Relaxed surfaces of NiTa2O6 (P42/mnm)

Miller indices refer to the conventional cell with roughly a = 4.7 Å, c = 9.1 Å. A slab's termination, or an adsorbate's site, needn't be the most stable one. Unless it was free, the lattice is the bulk crystal's, which may come from another functional.

A (110) slab with CO added as an adsorbate (1 C, 12 Ni, 73 O and 24 Ta atoms), relaxed in r2SCAN with the first 66 atoms held:
110
Lattice="9.0848 0 0 0 13.369 0 0 0 24.2937" pbc="T T F"
O 4.542 3.348 6.248
O 4.542 10.033 6.248
O 1.552 3.349 6.284
O 7.533 3.349 6.284
O 1.552 10.033 6.284
O 7.533 10.033 6.284
O 0 1.236 7.397
O 2.948 1.278 7.384
O 6.137 1.278 7.384
Ta 2.989 3.349 7.38
Ta 6.096 3.349 7.38
O 2.95 5.42 7.383
O 6.135 5.42 7.383
O 0 5.461 7.393
O 0 7.92 7.397
O 2.948 7.962 7.384
O 6.137 7.962 7.384
Ta 2.989 10.033 7.38
Ta 6.096 10.033 7.38
O 0 12.146 7.393
O 2.95 12.104 7.383
O 6.135 12.104 7.383
Ni 0 3.348 7.487
Ni 0 10.033 7.487
Ni 4.542 0.008 7.597
Ni 4.542 6.693 7.597
Ta 1.54 0.005 7.703
Ta 7.544 0.005 7.703
Ta 1.54 6.69 7.703
Ta 7.544 6.69 7.703
O 4.542 3.347 8.838
O 4.542 10.032 8.838
O 1.64 3.348 8.941
O 7.444 3.348 8.941
O 1.64 10.032 8.941
O 7.444 10.032 8.941
O 1.531 0 9.557
O 4.542 0 9.61
O 7.554 0 9.557
O 1.531 6.685 9.557
O 4.542 6.684 9.61
O 7.554 6.685 9.557
Ni 0 -0.001 10.896
Ta 3.061 0 10.897
Ta 6.024 0 10.897
O 2.948 1.927 10.895
O 6.137 1.927 10.895
O 0 2.051 10.894
Ta 1.532 3.342 10.897
Ni 4.542 3.342 10.897
Ta 7.553 3.342 10.897
O 0 4.632 10.9
O 2.948 4.757 10.9
O 6.137 4.757 10.9
Ni 0 6.684 10.896
Ta 3.061 6.684 10.897
Ta 6.024 6.684 10.897
O 2.948 8.612 10.895
O 6.137 8.612 10.895
O 0 8.736 10.894
Ta 1.532 10.026 10.897
Ni 4.542 10.026 10.897
Ta 7.553 10.026 10.897
O 0 11.317 10.9
O 2.948 11.441 10.9
O 6.137 11.441 10.9
O 1.518 0.001 12.216
O 4.542 0.001 12.188
O 7.567 0.001 12.216
O 1.532 6.686 12.24
O 4.542 6.685 12.183
O 7.553 6.686 12.24
O 1.636 3.349 12.855
O 7.449 3.348 12.855
O 1.636 10.014 12.855
O 7.449 10.016 12.855
O 4.542 3.358 12.957
O 4.542 10.006 12.958
Ta 1.532 -0.001 14.066
Ta 7.553 -0.001 14.066
Ta 1.539 6.683 14.093
Ta 7.544 6.683 14.093
Ni 4.542 6.683 14.196
Ni -0.001 3.342 14.314
Ni -0.001 10.024 14.314
Ni 4.543 -0.001 14.38
O 0 1.231 14.396
O 2.913 1.284 14.387
O 6.172 1.284 14.387
Ta 2.984 3.347 14.408
Ta 6.1 3.346 14.407
O 2.951 5.414 14.418
O 6.133 5.414 14.417
O -0.001 5.455 14.403
O -0.001 7.911 14.405
O 2.951 7.952 14.42
O 6.132 7.952 14.42
Ta 2.984 10.019 14.408
Ta 6.1 10.02 14.407
O 0 12.135 14.393
O 2.913 12.082 14.385
O 6.172 12.082 14.385
O 4.542 3.296 15.543
O 1.556 3.353 15.517
O 7.528 3.354 15.518
O 1.555 10.015 15.517
O 7.528 10.014 15.518
O 4.542 10.072 15.544
C 4.546 13.36 16.359
O 4.55 13.35 17.48

A (110) slab with CO added as an adsorbate (1 C, 12 Ni, 73 O and 24 Ta atoms), relaxed in r2SCAN with the first 66 atoms held:
110
Lattice="9.0848 0 0 0 13.369 0 0 0 24.2937" pbc="T T F"
O 4.542 3.348 6.248
O 4.542 10.033 6.248
O 1.552 3.349 6.284
O 7.533 3.349 6.284
O 1.552 10.033 6.284
O 7.533 10.033 6.284
O 0 1.236 7.397
O 2.948 1.278 7.384
O 6.137 1.278 7.384
Ta 2.989 3.349 7.38
Ta 6.096 3.349 7.38
O 2.95 5.42 7.383
O 6.135 5.42 7.383
O 0 5.461 7.393
O 0 7.92 7.397
O 2.948 7.962 7.384
O 6.137 7.962 7.384
Ta 2.989 10.033 7.38
Ta 6.096 10.033 7.38
O 0 12.146 7.393
O 2.95 12.104 7.383
O 6.135 12.104 7.383
Ni 0 3.348 7.487
Ni 0 10.033 7.487
Ni 4.542 0.008 7.597
Ni 4.542 6.693 7.597
Ta 1.54 0.005 7.703
Ta 7.544 0.005 7.703
Ta 1.54 6.69 7.703
Ta 7.544 6.69 7.703
O 4.542 3.347 8.838
O 4.542 10.032 8.838
O 1.64 3.348 8.941
O 7.444 3.348 8.941
O 1.64 10.032 8.941
O 7.444 10.032 8.941
O 1.531 0 9.557
O 4.542 0 9.61
O 7.554 0 9.557
O 1.531 6.685 9.557
O 4.542 6.684 9.61
O 7.554 6.685 9.557
Ni 0 -0.001 10.896
Ta 3.061 0 10.897
Ta 6.024 0 10.897
O 2.948 1.927 10.895
O 6.137 1.927 10.895
O 0 2.051 10.894
Ta 1.532 3.342 10.897
Ni 4.542 3.342 10.897
Ta 7.553 3.342 10.897
O 0 4.632 10.9
O 2.948 4.757 10.9
O 6.137 4.757 10.9
Ni 0 6.684 10.896
Ta 3.061 6.684 10.897
Ta 6.024 6.684 10.897
O 2.948 8.612 10.895
O 6.137 8.612 10.895
O 0 8.736 10.894
Ta 1.532 10.026 10.897
Ni 4.542 10.026 10.897
Ta 7.553 10.026 10.897
O 0 11.317 10.9
O 2.948 11.441 10.9
O 6.137 11.441 10.9
O 1.549 0.001 12.248
O 4.55 0.001 12.178
O 7.558 0.001 12.218
O 1.532 6.686 12.24
O 4.542 6.685 12.185
O 7.555 6.686 12.24
O 7.449 3.348 12.856
O 1.642 3.357 12.855
O 1.642 10.006 12.856
O 7.449 10.016 12.856
O 4.549 3.349 12.957
O 4.549 10.015 12.957
Ta 1.566 0 14.142
Ta 1.54 6.684 14.093
Ta 7.546 6.683 14.093
Ta 7.561 13.367 14.067
Ni 4.567 -0.001 14.172
Ni 4.547 6.683 14.201
Ni 0.01 3.337 14.305
Ni 0.01 10.029 14.305
O 9.077 1.236 14.365
O 2.989 1.279 14.365
O 6.147 1.271 14.405
Ta 3.001 3.348 14.403
Ta 6.108 3.334 14.414
O 2.949 5.413 14.423
O 6.143 5.411 14.416
O 0.006 5.454 14.409
O 0.006 7.913 14.41
O 2.95 7.954 14.425
O 6.142 7.955 14.419
Ta 3.001 10.019 14.402
Ta 6.108 10.032 14.414
O 2.988 12.087 14.362
O 6.147 12.095 14.402
O 9.078 12.13 14.363
O 1.568 3.294 15.514
O 4.55 3.34 15.545
O 7.542 3.337 15.517
O 4.55 10.028 15.545
O 7.541 10.03 15.517
O 1.568 10.073 15.514
C 1.533 13.365 16.582
O 1.532 13.362 17.7

A (110) slab with CO added as an adsorbate (1 C, 12 Ni, 73 O and 24 Ta atoms), relaxed in r2SCAN with the first 66 atoms held:
110
Lattice="9.0848 0 0 0 13.369 0 0 0 24.2937" pbc="T T F"
O 4.542 3.348 6.248
O 4.542 10.033 6.248
O 1.552 3.349 6.284
O 7.533 3.349 6.284
O 1.552 10.033 6.284
O 7.533 10.033 6.284
O 0 1.236 7.397
O 2.948 1.278 7.384
O 6.137 1.278 7.384
Ta 2.989 3.349 7.38
Ta 6.096 3.349 7.38
O 2.95 5.42 7.383
O 6.135 5.42 7.383
O 0 5.461 7.393
O 0 7.92 7.397
O 2.948 7.962 7.384
O 6.137 7.962 7.384
Ta 2.989 10.033 7.38
Ta 6.096 10.033 7.38
O 0 12.146 7.393
O 2.95 12.104 7.383
O 6.135 12.104 7.383
Ni 0 3.348 7.487
Ni 0 10.033 7.487
Ni 4.542 0.008 7.597
Ni 4.542 6.693 7.597
Ta 1.54 0.005 7.703
Ta 7.544 0.005 7.703
Ta 1.54 6.69 7.703
Ta 7.544 6.69 7.703
O 4.542 3.347 8.838
O 4.542 10.032 8.838
O 1.64 3.348 8.941
O 7.444 3.348 8.941
O 1.64 10.032 8.941
O 7.444 10.032 8.941
O 1.531 0 9.557
O 4.542 0 9.61
O 7.554 0 9.557
O 1.531 6.685 9.557
O 4.542 6.684 9.61
O 7.554 6.685 9.557
Ni 0 -0.001 10.896
Ta 3.061 0 10.897
Ta 6.024 0 10.897
O 2.948 1.927 10.895
O 6.137 1.927 10.895
O 0 2.051 10.894
Ta 1.532 3.342 10.897
Ni 4.542 3.342 10.897
Ta 7.553 3.342 10.897
O 0 4.632 10.9
O 2.948 4.757 10.9
O 6.137 4.757 10.9
Ni 0 6.684 10.896
Ta 3.061 6.684 10.897
Ta 6.024 6.684 10.897
O 2.948 8.612 10.895
O 6.137 8.612 10.895
O 0 8.736 10.894
Ta 1.532 10.026 10.897
Ni 4.542 10.026 10.897
Ta 7.553 10.026 10.897
O 0 11.317 10.9
O 2.948 11.441 10.9
O 6.137 11.441 10.9
O 4.547 0.001 12.179
O 7.557 0.002 12.223
O 1.531 6.686 12.238
O 4.542 6.685 12.184
O 7.554 6.686 12.238
O 1.541 0.002 12.251
O 7.448 3.344 12.854
O 1.64 3.35 12.854
O 1.64 10.011 12.854
O 7.448 10.018 12.854
O 4.548 3.346 12.956
O 4.548 10.016 12.956
Ta 7.556 -0.001 14.074
Ta 1.541 6.683 14.092
Ta 7.546 6.683 14.092
Ta 1.554 13.367 14.12
Ni 4.545 6.683 14.198
Ni 4.556 13.367 14.18
Ni 0.005 3.339 14.306
Ni 0.005 10.026 14.306
O 9.08 1.232 14.375
O 2.971 1.276 14.379
O 6.141 1.27 14.406
Ta 2.995 3.341 14.406
Ta 6.103 3.336 14.413
O 2.949 5.411 14.414
O 6.141 5.411 14.413
O 0.004 5.453 14.404
O 0.004 7.912 14.408
O 2.95 7.954 14.419
O 6.14 7.955 14.417
Ta 2.995 10.023 14.406
Ta 6.103 10.03 14.413
O 2.971 12.089 14.372
O 6.142 12.096 14.402
O 9.079 12.132 14.37
O 1.562 3.318 15.513
O 4.546 3.339 15.545
O 7.537 3.338 15.515
O 4.546 10.03 15.545
O 7.537 10.03 15.515
O 1.562 10.052 15.513
O 1.508 13.346 16.613
C 1.496 13.307 17.744

A (110) slab (12 Ni, 72 O and 24 Ta atoms), relaxed in HSE06+D4 with the first 66 atoms held:
108
Lattice="9.0848 0 0 0 13.369 0 0 0 24.2937" pbc="T T F"
O 4.542 3.348 6.248
O 4.542 10.033 6.248
O 1.552 3.349 6.284
O 7.533 3.349 6.284
O 1.552 10.033 6.284
O 7.533 10.033 6.284
O 0 1.236 7.397
O 2.948 1.278 7.384
O 6.137 1.278 7.384
Ta 2.989 3.349 7.38
Ta 6.096 3.349 7.38
O 2.95 5.42 7.383
O 6.135 5.42 7.383
O 0 5.461 7.393
O 0 7.92 7.397
O 2.948 7.962 7.384
O 6.137 7.962 7.384
Ta 2.989 10.033 7.38
Ta 6.096 10.033 7.38
O 0 12.146 7.393
O 2.95 12.104 7.383
O 6.135 12.104 7.383
Ni 0 3.348 7.487
Ni 0 10.033 7.487
Ni 4.542 0.008 7.597
Ni 4.542 6.693 7.597
Ta 1.54 0.005 7.703
Ta 7.544 0.005 7.703
Ta 1.54 6.69 7.703
Ta 7.544 6.69 7.703
O 4.542 3.347 8.838
O 4.542 10.032 8.838
O 1.64 3.348 8.941
O 7.444 3.348 8.941
O 1.64 10.032 8.941
O 7.444 10.032 8.941
O 1.531 0 9.557
O 4.542 0 9.61
O 7.554 0 9.557
O 1.531 6.685 9.557
O 4.542 6.684 9.61
O 7.554 6.685 9.557
Ni 0 -0.001 10.896
Ta 3.061 0 10.897
Ta 6.024 0 10.897
O 2.948 1.927 10.895
O 6.137 1.927 10.895
O 0 2.051 10.894
Ta 1.532 3.342 10.897
Ni 4.542 3.342 10.897
Ta 7.553 3.342 10.897
O 0 4.632 10.9
O 2.948 4.757 10.9
O 6.137 4.757 10.9
Ni 0 6.684 10.896
Ta 3.061 6.684 10.897
Ta 6.024 6.684 10.897
O 2.948 8.612 10.895
O 6.137 8.612 10.895
O 0 8.736 10.894
Ta 1.532 10.026 10.897
Ni 4.542 10.026 10.897
Ta 7.553 10.026 10.897
O 0 11.317 10.9
O 2.948 11.441 10.9
O 6.137 11.441 10.9
O 1.54 0.001 12.23
O 4.542 0.001 12.166
O 7.545 0.001 12.23
O 1.54 6.685 12.23
O 4.542 6.685 12.166
O 7.545 6.685 12.23
O 1.646 3.34 12.841
O 7.439 3.34 12.841
O 1.646 10.024 12.841
O 7.439 10.024 12.841
O 4.542 3.34 12.956
O 4.542 10.025 12.956
Ta 1.54 -0.001 14.077
Ta 7.545 -0.001 14.077
Ta 1.54 6.683 14.077
Ta 7.545 6.683 14.077
Ni 4.542 6.683 14.187
Ni 4.542 13.367 14.187
Ni 0 3.341 14.298
Ni 0 10.025 14.298
O 0 1.216 14.38
O 2.941 1.269 14.386
O 6.144 1.269 14.386
Ta 2.993 3.341 14.395
Ta 6.092 3.341 14.395
O 2.941 5.412 14.385
O 6.144 5.412 14.385
O 0 5.465 14.377
O 0 7.9 14.38
O 2.941 7.954 14.386
O 6.144 7.954 14.386
Ta 2.993 10.025 14.395
Ta 6.092 10.025 14.395
O 0 12.15 14.377
O 2.941 12.097 14.385
O 6.144 12.097 14.385
O 1.567 3.341 15.491
O 4.542 3.341 15.526
O 7.517 3.341 15.491
O 1.567 10.025 15.491
O 4.542 10.026 15.526
O 7.517 10.025 15.491

A (110) slab with CO added as an adsorbate (1 C, 12 Ni, 73 O and 24 Ta atoms), relaxed in HSE06+D4 with the first 66 atoms held:
110
Lattice="9.0848 0 0 0 13.369 0 0 0 24.2937" pbc="T T F"
O 4.542 3.348 6.248
O 4.542 10.033 6.248
O 1.552 3.349 6.284
O 7.533 3.349 6.284
O 1.552 10.033 6.284
O 7.533 10.033 6.284
O 0 1.236 7.397
O 2.948 1.278 7.384
O 6.137 1.278 7.384
Ta 2.989 3.349 7.38
Ta 6.096 3.349 7.38
O 2.95 5.42 7.383
O 6.135 5.42 7.383
O 0 5.461 7.393
O 0 7.92 7.397
O 2.948 7.962 7.384
O 6.137 7.962 7.384
Ta 2.989 10.033 7.38
Ta 6.096 10.033 7.38
O 0 12.146 7.393
O 2.95 12.104 7.383
O 6.135 12.104 7.383
Ni 0 3.348 7.487
Ni 0 10.033 7.487
Ni 4.542 0.008 7.597
Ni 4.542 6.693 7.597
Ta 1.54 0.005 7.703
Ta 7.544 0.005 7.703
Ta 1.54 6.69 7.703
Ta 7.544 6.69 7.703
O 4.542 3.347 8.838
O 4.542 10.032 8.838
O 1.64 3.348 8.941
O 7.444 3.348 8.941
O 1.64 10.032 8.941
O 7.444 10.032 8.941
O 1.531 0 9.557
O 4.542 0 9.61
O 7.554 0 9.557
O 1.531 6.685 9.557
O 4.542 6.684 9.61
O 7.554 6.685 9.557
Ni 0 -0.001 10.896
Ta 3.061 0 10.897
Ta 6.024 0 10.897
O 2.948 1.927 10.895
O 6.137 1.927 10.895
O 0 2.051 10.894
Ta 1.532 3.342 10.897
Ni 4.542 3.342 10.897
Ta 7.553 3.342 10.897
O 0 4.632 10.9
O 2.948 4.757 10.9
O 6.137 4.757 10.9
Ni 0 6.684 10.896
Ta 3.061 6.684 10.897
Ta 6.024 6.684 10.897
O 2.948 8.612 10.895
O 6.137 8.612 10.895
O 0 8.736 10.894
Ta 1.532 10.026 10.897
Ni 4.542 10.026 10.897
Ta 7.553 10.026 10.897
O 0 11.317 10.9
O 2.948 11.441 10.9
O 6.137 11.441 10.9
O 1.558 0.001 12.24
O 4.55 0.001 12.161
O 7.547 0.001 12.214
O 1.543 6.686 12.235
O 4.542 6.685 12.166
O 7.544 6.686 12.235
O 7.442 3.345 12.844
O 1.648 3.354 12.844
O 1.648 10.008 12.844
O 7.442 10.018 12.844
O 4.549 3.35 12.962
O 4.55 10.014 12.962
Ta 1.565 -0.001 14.123
Ta 1.533 6.683 14.082
Ta 7.554 6.683 14.082
Ta 7.56 13.368 14.055
Ni 4.547 6.683 14.222
Ni 4.565 13.367 14.167
O 9.079 1.222 14.346
O 2.979 1.276 14.347
Ni 0.01 3.331 14.298
Ni 0.01 10.035 14.298
O 2.979 12.089 14.344
O 9.079 12.143 14.343
O 6.153 1.268 14.384
Ta 3.001 3.341 14.389
Ta 6.106 3.331 14.4
O 2.925 5.407 14.413
O 6.167 5.406 14.407
O 0.006 5.462 14.391
O 0.005 7.904 14.394
O 2.925 7.959 14.416
O 6.167 7.96 14.41
Ta 3.002 10.025 14.389
Ta 6.106 10.035 14.4
O 6.153 12.097 14.381
O 1.581 3.285 15.501
O 4.55 3.339 15.526
O 7.528 3.326 15.502
O 4.55 10.028 15.526
O 7.528 10.041 15.502
O 1.581 10.082 15.501
C 1.527 13.361 16.576
O 1.526 13.358 17.689
